Relaxed structures: PbGeO3/NaSbO3 on La0.5Y0.5AlO3(001)

Each layer is strained to the substrate's lattice, and an alloy is one ordered cell. In a superlattice, the layers' middles were held while the interfaces relaxed.

Bulk PbGeO3, strained in its (001) plane, started from a⁻a⁻c⁺ tilts (PbGeO3), relaxed in r2SCAN:
{"group": "Pnma", "cell": {"a": 5.302, "b": 7.865, "c": 5.302}, "sites": [["Ge", "4a", 0, 0, 0], ["O", "4c", 0.0001, 0.75, 0.9999], ["O", "8d", 0.2469, 0.0001, 0.7469], ["Pb", "4c", 0, 0.25, 0.5]]}

Bulk NaSbO3, strained in its (001) plane, started from a⁻a⁻c⁺ tilts (NaSbO3), relaxed in r2SCAN:
{"group": "Pnma", "cell": {"a": 5.302, "b": 7.759, "c": 5.302}, "sites": [["Na", "4c", 0.0399, 0.75, 0.4946], ["O", "4c", 0.0233, 0.25, 0.0829], ["O", "8d", 0.1938, 0.0432, 0.6924], ["Sb", "4a", 0, 0, 0]]}

Bulk NaSbO3, strained in its (001) plane, started from a⁻a⁻c⁻ tilts (NaSbO3), relaxed in r2SCAN:
{"group": "C2/c", "cell": {"a": 9.458, "b": 5.302, "c": 5.302, "beta": 123.91}, "sites": [["Na", "4e", 0, 0.2419, 0.75], ["O", "4e", 0, 0.1877, 0.25], ["O", "8f", 0.2202, 0.4384, 0.782], ["Sb", "4d", 0.25, 0.25, 0.5]]}

A superlattice of the two layers (13 Ge, 11 Na, 72 O, 13 Pb and 11 Sb atoms), relaxed in r2SCAN:
120
Lattice="5.302 0 0 0 5.302 0 0 -0.0015 46.9352" pbc="T T T"
Sb 0.01 5.285 0.074
O 3.703 1.124 0.204
Ge 2.618 2.636 0.212
O 4.166 3.693 0.204
Na 5.285 2.492 1.904
Na 2.661 5.131 1.901
O 0.373 0.094 1.989
O 2.27 2.743 1.991
O 3.654 0.996 3.583
O 4.298 3.651 3.585
Sb 2.657 2.641 3.908
Sb 5.29 5.292 3.924
O 1.022 1.606 4.238
O 1.623 4.259 4.237
Na 2.614 0.212 5.825
O 3.099 2.519 5.836
Na 0.032 2.86 5.827
O 4.846 5.168 5.842
O 1.02 1.623 7.424
O 1.631 4.274 7.424
Sb 0 0 7.759
Sb 2.651 2.651 7.759
O 3.671 1.028 8.094
O 4.282 3.679 8.094
O 0.439 0.124 9.698
Na 5.273 2.439 9.698
O 2.212 2.775 9.698
Na 2.68 5.09 9.698
O 3.671 1.028 11.303
O 4.282 3.679 11.303
Sb 0 0 11.638
Sb 2.651 2.651 11.638
O 1.02 1.623 11.973
O 1.631 4.274 11.973
Na 2.622 0.212 13.577
O 3.09 2.527 13.577
Na 0.029 2.863 13.577
O 4.863 5.178 13.577
O 1.015 1.627 15.177
O 1.63 4.279 15.208
Sb 5.293 0.006 15.51
Sb 2.652 2.649 15.509
O 3.654 1.015 15.821
O 4.283 3.676 15.848
O 0.378 0.159 17.45
O 2.251 2.717 17.448
Na 2.658 5.11 17.446
Na 5.285 2.483 17.471
O 4.27 3.687 19.126
O 3.653 1.02 19.151
Sb 0.005 0.008 19.395
Sb 2.63 2.649 19.397
O 1.658 4.319 19.493
O 0.965 1.682 19.704
O 2.889 2.701 21.382
O 5.166 5.184 21.388
Pb 2.654 0.017 21.576
Na 5.288 2.695 21.635
O 1.272 1.389 23.239
Ge 0 0.002 23.34
Ge 2.667 2.656 23.339
O 1.369 4.016 23.294
O 3.944 1.291 23.393
O 4.007 3.955 23.43
O 0.049 0.017 25.302
O 2.61 2.639 25.303
Pb 0.004 2.65 25.287
Pb 2.667 5.297 25.324
O 4.024 1.368 27.25
O 3.936 4.022 27.239
Ge 0.01 0.001 27.262
O 1.374 1.281 27.29
Ge 2.65 2.649 27.261
O 1.285 3.932 27.277
Pb 2.654 -0.001 29.223
Pb 0.002 2.651 29.219
O 2.664 2.653 29.223
O 5.293 5.298 29.224
Ge 0 -0.001 31.182
O 3.918 1.267 31.182
O 1.267 1.383 31.181
Ge 2.651 2.65 31.182
O 4.035 3.918 31.182
O 1.384 4.034 31.181
O 0.001 -0.001 33.151
Pb 2.651 -0.001 33.151
Pb 0 2.65 33.151
O 2.65 2.65 33.151
Ge 0 -0.001 35.12
O 1.384 1.266 35.121
O 4.035 1.383 35.12
Ge 2.651 2.65 35.12
O 1.267 3.917 35.121
O 3.918 4.034 35.12
Pb 2.651 -0.001 37.089
O 5.301 -0.001 37.089
Pb 0 2.65 37.089
O 2.652 2.65 37.089
Ge 0.004 0.003 39.023
O 3.953 1.306 39.042
O 1.301 1.357 39.024
Ge 2.65 2.654 39.036
O 1.354 4.006 39.025
O 4.001 3.956 39.043
O 0.025 0.01 40.956
Pb 2.655 0.001 40.977
Pb 0.001 2.653 40.977
O 2.63 2.661 41
Ge 5.298 0.008 42.868
O 4.037 1.366 42.893
O 3.946 4.047 42.89
O 1.346 1.289 42.966
Ge 2.664 2.66 42.97
O 1.276 3.966 42.965
O 2.729 2.667 44.831
Pb 2.645 0.015 44.872
Pb 0.01 2.662 44.87
O 5.202 0.004 44.982
O 1.148 1.57 46.803
O 1.591 4.141 46.807
